Relaxed structures from a DFT study of O on Ge's site in Ge (Fd-3m)

They can include metastable forms and reference structures, such as a clean host or a free molecule. Learned potentials proposed many of the starting structures, and made any amorphous part.

A periodic cell (Ge215O, charge -2), relaxed in HSE06:
216
Lattice="-16.9712 0.0001 0 -0.0001 16.9732 0 0 0 -16.9735" pbc="T T T"
Ge -1.85 9.369 -16.538
Ge -16.432 12.215 -16.436
Ge -16.264 0.715 -16.267
Ge -10.603 0.704 -16.268
Ge -4.967 0.727 -16.261
Ge -13.433 3.54 -16.267
Ge -7.791 3.544 -16.267
Ge -2.12 3.543 -16.268
Ge -16.263 6.383 -16.266
Ge -10.622 6.378 -16.272
Ge -4.938 6.36 -16.27
Ge -13.503 9.161 -16.33
Ge -7.766 9.193 -16.266
Ge -10.619 12.008 -16.277
Ge -7.776 14.836 -16.263
Ge -13.425 14.863 -16.275
Ge -4.92 11.987 -16.224
Ge -2.152 14.909 -16.236
Ge -15.029 10.595 -15.032
Ge -12.022 2.119 -14.857
Ge -14.861 4.954 -14.864
Ge -9.205 4.964 -14.855
Ge -12.059 7.799 -14.876
Ge -0.806 7.789 -14.932
Ge -3.443 10.49 -14.945
Ge -9.195 10.604 -14.858
Ge -12.042 13.419 -14.864
Ge -6.356 13.42 -14.851
Ge -9.2 16.249 -14.854
Ge -14.854 16.265 -14.857
Ge -6.385 2.13 -14.844
Ge -0.71 2.127 -14.85
Ge -3.545 4.94 -14.842
Ge -6.349 7.776 -14.85
Ge -0.766 13.486 -14.815
Ge -3.56 16.307 -14.827
Ge -13.547 11.988 -13.55
Ge -16.326 9.161 -13.506
Ge -10.627 9.193 -13.454
Ge -4.925 9.212 -13.462
Ge -2.163 11.987 -13.468
Ge -13.438 0.705 -13.441
Ge -7.789 0.697 -13.436
Ge -2.126 0.727 -13.42
Ge -16.263 3.54 -13.436
Ge -10.611 3.539 -13.441
Ge -4.959 3.532 -13.428
Ge -13.446 6.368 -13.45
Ge -7.782 6.375 -13.441
Ge -2.117 6.36 -13.449
Ge -7.779 12.015 -13.435
Ge -10.622 14.832 -13.442
Ge -4.954 14.848 -13.433
Ge -16.272 14.863 -13.428
Ge -14.873 7.799 -12.062
Ge -12.079 10.615 -12.082
Ge -0.712 10.603 -12.053
Ge -14.853 2.119 -12.025
Ge -9.197 2.123 -12.025
Ge -3.543 2.13 -12.002
Ge -12.028 4.957 -12.031
Ge -6.368 4.96 -12.019
Ge -0.716 4.951 -12.024
Ge -9.203 7.787 -12.028
Ge -3.538 7.776 -12.038
Ge -6.357 10.594 -12.03
Ge -14.861 13.419 -12.045
Ge -9.199 13.427 -12.025
Ge -3.537 13.42 -12.031
Ge -12.025 16.259 -12.028
Ge -6.369 16.259 -12.018
Ge -0.716 16.272 -12.014
Ge -16.264 0.704 -10.605
Ge -10.609 0.704 -10.612
Ge -4.951 0.697 -10.598
Ge -13.438 3.539 -10.614
Ge -7.778 3.536 -10.609
Ge -2.121 3.544 -10.596
Ge -16.269 6.378 -10.625
Ge -10.61 6.366 -10.613
Ge -4.946 6.375 -10.605
Ge -13.451 9.193 -10.63
Ge -7.778 9.195 -10.609
Ge -2.121 9.193 -10.621
Ge -16.273 12.008 -10.621
Ge -10.631 12.009 -10.634
Ge -4.953 12.015 -10.608
Ge -13.439 14.832 -10.625
Ge -7.783 14.841 -10.604
Ge -2.125 14.836 -10.611
Ge -12.022 2.123 -9.199
Ge -6.362 2.123 -9.19
Ge -0.706 2.12 -9.194
Ge -14.852 4.964 -9.207
Ge -9.192 4.953 -9.195
Ge -3.533 4.964 -9.182
Ge -12.025 7.787 -9.205
Ge -6.359 7.787 -9.184
Ge -0.706 7.787 -9.195
Ge -14.854 10.604 -9.197
Ge -9.192 10.606 -9.195
Ge -3.53 10.604 -9.192
Ge -12.022 13.427 -9.202
Ge -6.362 13.427 -9.188
Ge -0.707 13.424 -9.195
Ge -14.85 16.249 -9.203
Ge -3.534 16.249 -9.187
Ge -9.192 16.264 -9.195
Ge -13.433 0.697 -7.791
Ge -7.775 0.704 -7.777
Ge -2.12 0.704 -7.784
Ge -16.263 3.544 -7.793
Ge -10.606 3.536 -7.781
Ge -4.946 3.539 -7.775
Ge -13.438 6.375 -7.784
Ge -7.774 6.366 -7.777
Ge -2.115 6.378 -7.764
Ge -16.263 9.193 -7.768
Ge -10.606 9.194 -7.78
Ge -4.933 9.193 -7.759
Ge -13.431 12.015 -7.782
Ge -7.753 12.009 -7.755
Ge -2.111 12.008 -7.768
Ge -16.26 14.836 -7.778
Ge -10.601 14.841 -7.785
Ge -4.946 14.832 -7.764
Ge -14.841 2.13 -6.387
Ge -9.187 2.123 -6.364
Ge -3.531 2.119 -6.364
Ge -12.016 4.96 -6.371
Ge -6.356 4.957 -6.358
Ge -0.697 4.951 -6.365
Ge -14.846 7.776 -6.352
Ge -9.181 7.787 -6.361
Ge -12.027 10.594 -6.359
Ge -14.847 13.42 -6.358
Ge -9.185 13.427 -6.364
Ge -12.015 16.259 -6.372
Ge -6.359 16.259 -6.361
Ge -0.697 16.272 -6.375
Ge -3.511 7.799 -6.327
Ge -6.306 10.615 -6.308
Ge -0.701 10.603 -6.336
Ge -3.523 13.419 -6.344
Ge -16.258 0.727 -4.969
Ge -10.595 0.697 -4.953
Ge -13.425 3.532 -4.961
Ge -2.121 3.54 -4.953
Ge -10.605 12.015 -4.955
Ge -13.43 14.848 -4.956
Ge -2.113 14.862 -4.961
Ge -4.946 0.705 -4.948
Ge -7.773 3.539 -4.948
Ge -16.267 6.36 -4.94
Ge -10.602 6.375 -4.948
Ge -4.938 6.368 -4.94
Ge -13.459 9.212 -4.928
Ge -7.757 9.193 -4.935
Ge -2.058 9.161 -4.884
Ge -16.221 11.987 -4.922
Ge -7.762 14.832 -4.948
Ge -4.837 11.988 -4.839
Ge -0.647 13.486 -3.574
Ge -14.824 16.308 -3.562
Ge -11.999 2.13 -3.545
Ge -6.362 2.119 -3.533
Ge -0.703 2.127 -3.54
Ge -14.839 4.94 -3.547
Ge -9.179 4.964 -3.534
Ge -3.523 4.954 -3.525
Ge -12.035 7.776 -3.539
Ge -6.325 7.799 -3.513
Ge -0.607 7.79 -3.457
Ge -9.19 10.604 -3.532
Ge -12.028 13.42 -3.539
Ge -6.342 13.419 -3.525
Ge -9.184 16.249 -3.536
Ge -3.53 16.264 -3.532
Ge -14.941 10.49 -3.445
Ge -3.355 10.595 -3.357
Ge -13.464 11.987 -2.165
Ge -16.233 14.909 -2.153
Ge -13.417 0.727 -2.128
Ge -7.781 0.704 -2.121
Ge -2.12 0.715 -2.122
Ge -16.264 3.543 -2.121
Ge -10.593 3.544 -2.122
Ge -4.951 3.54 -2.122
Ge -13.447 6.36 -2.119
Ge -7.762 6.378 -2.117
Ge -2.121 6.383 -2.123
Ge -10.619 9.193 -2.123
Ge -4.882 9.161 -2.059
Ge -7.765 12.008 -2.112
Ge -10.608 14.836 -2.126
Ge -4.959 14.863 -2.114
Ge -1.952 12.214 -1.953
Ge -16.534 9.369 -1.852
Ge -14.93 7.79 -0.808
Ge -14.812 13.486 -0.767
Ge -14.846 2.127 -0.712
Ge -9.192 2.121 -0.708
Ge -3.538 2.127 -0.704
Ge -12.021 4.951 -0.718
Ge -6.363 4.951 -0.698
Ge -0.706 4.963 -0.708
Ge -9.192 7.787 -0.708
Ge -12.051 10.603 -0.714
Ge -6.334 10.603 -0.702
O -0.708 11.82 -0.706
Ge -9.192 13.424 -0.708
Ge -12.012 16.272 -0.718
Ge -6.373 16.272 -0.698
Ge -0.707 16.273 -0.708
Ge -3.455 7.79 -0.608
Ge -3.572 13.486 -0.649

A periodic cell (Ge215O, charge -1, net moment 1 μB), relaxed in HSE06:
216
Lattice="-16.9712 0.0001 0 -0.0001 16.9732 0 0 0 -16.9735" pbc="T T T"
Ge -16.262 0.719 -16.27
Ge -10.619 0.724 -16.269
Ge -4.938 0.719 -16.271
Ge -7.795 3.548 -16.269
Ge -2.058 3.6 -16.282
Ge -4.938 6.367 -16.27
Ge -15.987 6.642 -16.314
Ge -13.708 8.922 -16.311
Ge -7.789 9.192 -16.27
Ge -10.67 11.96 -16.282
Ge -4.933 12.011 -16.269
Ge -13.437 14.841 -16.27
Ge -7.79 14.841 -16.271
Ge -2.109 14.835 -16.269
Ge -13.477 3.593 -16.248
Ge -10.663 6.406 -16.249
Ge -2.064 9.153 -16.248
Ge -16.223 11.967 -16.249
Ge -6.371 2.125 -14.862
Ge -0.703 2.138 -14.854
Ge -12.036 2.154 -14.871
Ge -9.224 4.966 -14.871
Ge -3.519 4.955 -14.854
Ge -6.364 7.78 -14.862
Ge -9.209 10.604 -14.854
Ge -3.503 10.594 -14.871
Ge -12.025 13.421 -14.854
Ge -6.357 13.434 -14.862
Ge -0.692 13.405 -14.871
Ge -14.85 16.266 -14.862
Ge -9.196 16.274 -14.862
Ge -3.532 16.259 -14.862
Ge -14.892 5.004 -14.833
Ge -0.653 7.737 -14.833
Ge -12.074 7.82 -14.832
Ge -14.809 10.556 -14.832
Ge -13.439 0.722 -13.455
Ge -2.119 0.708 -13.451
Ge -4.949 3.539 -13.451
Ge -7.792 6.369 -13.455
Ge -4.936 9.191 -13.455
Ge -7.779 12.021 -13.451
Ge -16.26 14.838 -13.455
Ge -10.609 14.851 -13.451
Ge -7.778 0.708 -13.441
Ge -16.266 3.546 -13.429
Ge -10.612 3.542 -13.438
Ge -13.42 6.349 -13.411
Ge -2.111 6.363 -13.429
Ge -16.28 9.209 -13.411
Ge -10.617 9.196 -13.429
Ge -13.433 12.013 -13.429
Ge -2.116 12.017 -13.438
Ge -4.95 14.852 -13.441
Ge -14.851 2.123 -12.025
Ge -9.195 2.124 -12.029
Ge -3.539 2.118 -12.034
Ge -12.014 4.944 -12.001
Ge -0.714 4.944 -12.009
Ge -6.373 4.953 -12.041
Ge -14.849 7.78 -12.021
Ge -9.193 7.782 -12.025
Ge -3.535 7.778 -12.025
Ge -12.014 10.616 -12.009
Ge -6.355 10.607 -12.041
Ge -0.714 10.615 -12.001
Ge -14.848 13.437 -12.025
Ge -9.189 13.441 -12.034
Ge -3.533 13.435 -12.03
Ge -12.023 16.276 -12.041
Ge -6.364 16.266 -12.025
Ge -0.705 16.257 -12.041
Ge -16.264 0.696 -10.621
Ge -10.608 0.707 -10.615
Ge -4.949 0.708 -10.609
Ge -13.433 3.525 -10.602
Ge -7.778 3.538 -10.615
Ge -2.131 3.527 -10.606
Ge -16.264 6.366 -10.607
Ge -10.595 6.363 -10.602
Ge -4.961 6.365 -10.621
Ge -13.435 9.194 -10.607
Ge -7.767 9.194 -10.621
Ge -2.132 9.197 -10.602
Ge -16.266 12.034 -10.602
Ge -10.597 12.033 -10.606
Ge -4.95 12.022 -10.615
Ge -13.435 14.863 -10.621
Ge -7.778 14.852 -10.609
Ge -2.12 14.853 -10.615
Ge -12.02 2.113 -9.188
Ge -6.366 2.123 -9.195
Ge -0.713 2.101 -9.205
Ge -14.852 4.945 -9.198
Ge -3.556 4.944 -9.205
Ge -9.183 4.951 -9.187
Ge -12.015 7.782 -9.198
Ge -6.364 7.78 -9.196
Ge -0.713 7.778 -9.198
Ge -14.848 10.615 -9.198
Ge -9.172 10.615 -9.205
Ge -3.545 10.609 -9.188
Ge -6.362 13.436 -9.195
Ge -0.707 13.447 -9.187
Ge -12.014 13.458 -9.205
Ge -14.85 16.267 -9.196
Ge -9.194 16.269 -9.195
Ge -3.534 16.264 -9.195
Ge -13.435 0.699 -7.773
Ge -7.78 0.709 -7.778
Ge -2.122 0.699 -7.771
Ge -16.269 3.517 -7.8
Ge -10.603 3.533 -7.78
Ge -4.958 3.535 -7.771
Ge -13.433 6.364 -7.79
Ge -7.769 6.365 -7.773
Ge -2.141 6.361 -7.8
Ge -16.266 9.196 -7.79
Ge -10.587 9.199 -7.8
Ge -4.959 9.194 -7.773
Ge -13.431 12.043 -7.8
Ge -7.77 12.024 -7.771
Ge -2.125 12.027 -7.78
Ge -16.264 14.861 -7.773
Ge -10.605 14.861 -7.771
Ge -4.948 14.85 -7.778
Ge -14.857 2.115 -6.37
Ge -9.193 2.122 -6.357
Ge -3.54 2.118 -6.36
Ge -0.734 4.924 -6.413
Ge -12.021 4.951 -6.373
Ge -14.849 7.78 -6.382
Ge -9.184 7.788 -6.371
Ge -3.543 7.772 -6.37
Ge -11.994 10.636 -6.413
Ge -0.707 10.609 -6.373
Ge -14.842 13.446 -6.371
Ge -9.188 13.442 -6.36
Ge -3.535 13.437 -6.357
Ge -6.364 16.266 -6.365
Ge -6.364 4.952 -6.346
Ge -6.363 10.608 -6.346
Ge -12.022 16.267 -6.346
Ge -0.706 16.266 -6.346
Ge -13.436 3.53 -4.966
Ge -16.294 6.335 -5.021
Ge -10.599 6.366 -4.967
Ge -13.405 9.225 -5.021
Ge -2.128 9.194 -4.966
Ge -16.263 12.031 -4.967
Ge -16.265 0.715 -4.932
Ge -10.609 0.718 -4.933
Ge -4.954 0.704 -4.943
Ge -7.789 3.539 -4.933
Ge -2.124 3.533 -4.949
Ge -4.942 6.364 -4.932
Ge -7.785 9.195 -4.932
Ge -10.604 12.026 -4.949
Ge -4.939 12.021 -4.933
Ge -13.434 14.845 -4.932
Ge -2.119 14.841 -4.933
Ge -7.774 14.856 -4.943
Ge -14.901 4.927 -3.596
Ge -0.731 7.729 -3.596
Ge -11.996 7.831 -3.597
Ge -14.799 10.633 -3.597
Ge -12.031 2.141 -3.523
Ge -6.366 2.123 -3.526
Ge -0.707 2.138 -3.517
Ge -9.211 4.961 -3.523
Ge -3.52 4.951 -3.517
Ge -6.364 7.78 -3.523
Ge -9.208 10.609 -3.518
Ge -3.517 10.599 -3.523
Ge -12.021 13.422 -3.518
Ge -6.362 13.437 -3.526
Ge -0.697 13.419 -3.523
Ge -14.85 16.266 -3.523
Ge -9.194 16.269 -3.526
Ge -3.534 16.264 -3.526
Ge -13.616 6.547 -2.303
Ge -16.082 9.013 -2.303
Ge -13.442 0.719 -2.111
Ge -7.801 0.731 -2.111
Ge -2.12 0.712 -2.114
Ge -4.946 3.537 -2.114
Ge -16.282 3.573 -2.097
Ge -10.712 3.642 -2.097
Ge -2.085 6.347 -2.097
Ge -7.789 6.372 -2.111
Ge -10.642 9.212 -2.097
Ge -4.939 9.188 -2.111
Ge -2.016 11.917 -2.097
Ge -13.417 11.987 -2.097
Ge -7.782 12.022 -2.115
Ge -16.257 14.841 -2.111
Ge -10.607 14.848 -2.115
Ge -4.927 14.829 -2.111
O -14.846 7.783 -1.776
Ge -14.851 2.149 -0.704
Ge -9.248 2.177 -0.716
Ge -3.504 2.153 -0.694
Ge -6.365 4.955 -0.705
Ge -12.196 5.125 -0.713
Ge -9.219 7.781 -0.704
Ge -3.509 7.778 -0.704
Ge -0.532 10.434 -0.714
Ge -6.363 10.604 -0.705
Ge -14.848 13.411 -0.704
Ge -9.224 13.406 -0.695
Ge -3.48 13.382 -0.717
Ge -12.025 16.268 -0.705
Ge -6.364 16.266 -0.706
Ge -0.703 16.265 -0.705
Ge -0.567 5.091 -0.624
Ge -12.16 10.47 -0.626

A periodic cell (Ge215O), relaxed in HSE06:
216
Lattice="-16.9712 0.0001 0 -0.0001 16.9732 0 0 0 -16.9735" pbc="T T T"
Ge -16.587 12.085 -16.589
Ge -1.934 9.021 -16.453
Ge -16.264 0.719 -16.266
Ge -10.601 0.688 -16.266
Ge -4.972 0.727 -16.261
Ge -13.414 3.516 -16.262
Ge -7.796 3.546 -16.265
Ge -2.126 3.525 -16.262
Ge -4.957 6.344 -16.259
Ge -10.621 6.389 -16.268
Ge -13.483 9.214 -16.271
Ge -7.769 9.203 -16.27
Ge -10.618 12.016 -16.271
Ge -4.904 12.028 -16.286
Ge -7.767 14.831 -16.267
Ge -13.452 14.859 -16.26
Ge -16.235 6.286 -16.237
Ge -2.156 14.929 -16.232
Ge -15.054 10.668 -15.056
Ge -3.369 10.586 -15.018
Ge -9.201 4.974 -14.853
Ge -12.047 7.803 -14.854
Ge -6.35 7.788 -14.86
Ge -9.193 10.61 -14.856
Ge -12.043 13.429 -14.864
Ge -6.338 13.421 -14.857
Ge -0.724 13.478 -14.891
Ge -9.188 16.244 -14.853
Ge -12.002 2.108 -14.847
Ge -6.386 2.134 -14.846
Ge -0.708 2.122 -14.842
Ge -14.822 4.9 -14.824
Ge -3.541 4.935 -14.846
Ge -0.665 7.708 -14.835
Ge -14.848 16.284 -14.849
Ge -3.564 16.318 -14.824
Ge -16.269 9.214 -13.485
Ge -4.853 9.208 -13.535
Ge -13.544 12.011 -13.545
Ge -2.102 12.028 -13.483
Ge -16.259 14.859 -13.454
Ge -13.426 0.709 -13.427
Ge -7.786 0.699 -13.436
Ge -2.127 0.728 -13.415
Ge -16.26 3.516 -13.415
Ge -10.602 3.544 -13.437
Ge -4.961 3.534 -13.427
Ge -2.129 6.344 -13.43
Ge -13.435 6.367 -13.437
Ge -7.774 6.382 -13.438
Ge -10.617 9.202 -13.443
Ge -7.766 12.017 -13.445
Ge -10.614 14.834 -13.44
Ge -4.951 14.855 -13.436
Ge -12.079 10.62 -12.081
Ge -6.312 10.597 -12.075
Ge -14.846 2.109 -12.003
Ge -9.194 2.121 -12.023
Ge -3.541 2.134 -12.001
Ge -0.702 4.945 -12.014
Ge -12.019 4.956 -12.02
Ge -6.368 4.96 -12.019
Ge -14.852 7.804 -12.049
Ge -9.196 7.791 -12.024
Ge -3.528 7.788 -12.037
Ge -0.71 10.61 -12.047
Ge -14.862 13.429 -12.044
Ge -9.19 13.425 -12.026
Ge -3.53 13.421 -12.049
Ge -12.019 16.254 -12.02
Ge -6.368 16.261 -12.019
Ge -0.714 16.259 -12.029
Ge -16.265 0.688 -10.602
Ge -10.608 0.706 -10.609
Ge -4.951 0.699 -10.601
Ge -13.435 3.544 -10.603
Ge -7.779 3.536 -10.608
Ge -2.123 3.546 -10.591
Ge -16.266 6.389 -10.622
Ge -10.604 6.371 -10.606
Ge -4.95 6.382 -10.613
Ge -13.441 9.202 -10.618
Ge -7.757 9.203 -10.63
Ge -2.118 9.203 -10.617
Ge -16.269 12.016 -10.619
Ge -10.631 12.015 -10.632
Ge -4.942 12.017 -10.621
Ge -13.439 14.834 -10.615
Ge -7.782 14.845 -10.605
Ge -2.12 14.831 -10.62
Ge -12.022 2.121 -9.195
Ge -6.364 2.121 -9.193
Ge -0.707 2.113 -9.194
Ge -14.851 4.974 -9.202
Ge -9.193 4.951 -9.194
Ge -3.535 4.974 -9.185
Ge -12.022 7.791 -9.197
Ge -6.364 7.791 -9.19
Ge -0.707 7.793 -9.194
Ge -14.854 10.61 -9.194
Ge -9.193 10.609 -9.194
Ge -3.532 10.61 -9.194
Ge -12.025 13.425 -9.191
Ge -6.361 13.425 -9.197
Ge -0.707 13.425 -9.194
Ge -14.852 16.244 -9.189
Ge -3.534 16.244 -9.199
Ge -9.193 16.265 -9.194
Ge -13.435 0.699 -7.786
Ge -7.778 0.706 -7.778
Ge -2.121 0.688 -7.785
Ge -16.263 3.546 -7.797
Ge -10.607 3.536 -7.779
Ge -4.95 3.544 -7.785
Ge -13.436 6.382 -7.775
Ge -7.781 6.371 -7.782
Ge -2.119 6.389 -7.765
Ge -16.267 9.202 -7.77
Ge -10.628 9.203 -7.758
Ge -4.944 9.202 -7.769
Ge -13.443 12.017 -7.766
Ge -7.755 12.015 -7.756
Ge -2.117 12.016 -7.768
Ge -16.266 14.831 -7.767
Ge -10.604 14.845 -7.783
Ge -4.947 14.834 -7.773
Ge -14.845 2.134 -6.386
Ge -9.192 2.121 -6.364
Ge -3.54 2.108 -6.384
Ge -0.713 4.945 -6.373
Ge -12.017 4.96 -6.369
Ge -6.367 4.956 -6.367
Ge -14.858 7.787 -6.35
Ge -9.189 7.791 -6.364
Ge -9.196 13.425 -6.362
Ge -12.018 16.261 -6.369
Ge -6.367 16.254 -6.367
Ge -0.701 16.258 -6.359
Ge -3.533 7.803 -6.339
Ge -12.074 10.597 -6.313
Ge -6.306 10.62 -6.307
Ge -0.705 10.61 -6.34
Ge -14.855 13.42 -6.339
Ge -3.524 13.429 -6.344
Ge -16.259 0.727 -4.972
Ge -10.6 0.699 -4.951
Ge -4.96 0.709 -4.96
Ge -13.425 3.534 -4.961
Ge -7.784 3.544 -4.951
Ge -2.126 3.516 -4.972
Ge -16.257 6.344 -4.957
Ge -10.612 6.382 -4.95
Ge -4.95 6.367 -4.951
Ge -13.435 14.854 -4.951
Ge -13.533 9.208 -4.853
Ge -7.768 9.202 -4.945
Ge -2.117 9.214 -4.903
Ge -16.284 12.028 -4.904
Ge -10.62 12.017 -4.943
Ge -7.772 14.834 -4.947
Ge -2.128 14.858 -4.934
Ge -4.842 12.011 -4.843
Ge -3.563 4.9 -3.563
Ge -0.749 7.708 -3.552
Ge -14.822 16.318 -3.564
Ge -12 2.134 -3.541
Ge -6.384 2.109 -3.54
Ge -0.707 2.121 -3.545
Ge -14.845 4.934 -3.541
Ge -9.184 4.974 -3.535
Ge -12.036 7.787 -3.528
Ge -6.338 7.804 -3.533
Ge -9.193 10.61 -3.532
Ge -12.047 13.42 -3.53
Ge -6.343 13.429 -3.524
Ge -0.691 13.478 -3.496
Ge -9.198 16.244 -3.534
Ge -3.538 16.284 -3.538
Ge -15.016 10.586 -3.369
Ge -3.332 10.668 -3.332
Ge -2.151 6.286 -2.151
Ge -16.23 14.929 -2.155
Ge -13.414 0.727 -2.127
Ge -7.784 0.688 -2.121
Ge -2.122 0.719 -2.122
Ge -16.26 3.525 -2.126
Ge -10.59 3.546 -2.123
Ge -4.972 3.516 -2.126
Ge -13.429 6.344 -2.129
Ge -7.764 6.389 -2.12
Ge -10.616 9.202 -2.118
Ge -4.903 9.214 -2.117
Ge -13.482 12.028 -2.101
Ge -7.768 12.016 -2.117
Ge -10.619 14.831 -2.12
Ge -4.934 14.859 -2.127
Ge -16.452 9.021 -1.934
Ge -1.799 12.085 -1.799
Ge -14.841 2.121 -0.707
Ge -9.193 2.113 -0.707
Ge -3.545 2.122 -0.707
Ge -12.013 4.945 -0.701
Ge -6.373 4.945 -0.713
Ge -0.707 4.926 -0.707
Ge -14.834 7.708 -0.665
Ge -3.552 7.708 -0.749
Ge -9.193 7.793 -0.707
O -0.707 9.634 -0.706
Ge -12.046 10.61 -0.71
Ge -6.34 10.61 -0.704
Ge -9.193 13.425 -0.707
Ge -14.89 13.478 -0.724
Ge -3.496 13.478 -0.69
Ge -12.027 16.258 -0.714
Ge -6.358 16.259 -0.7
Ge -0.708 16.283 -0.707
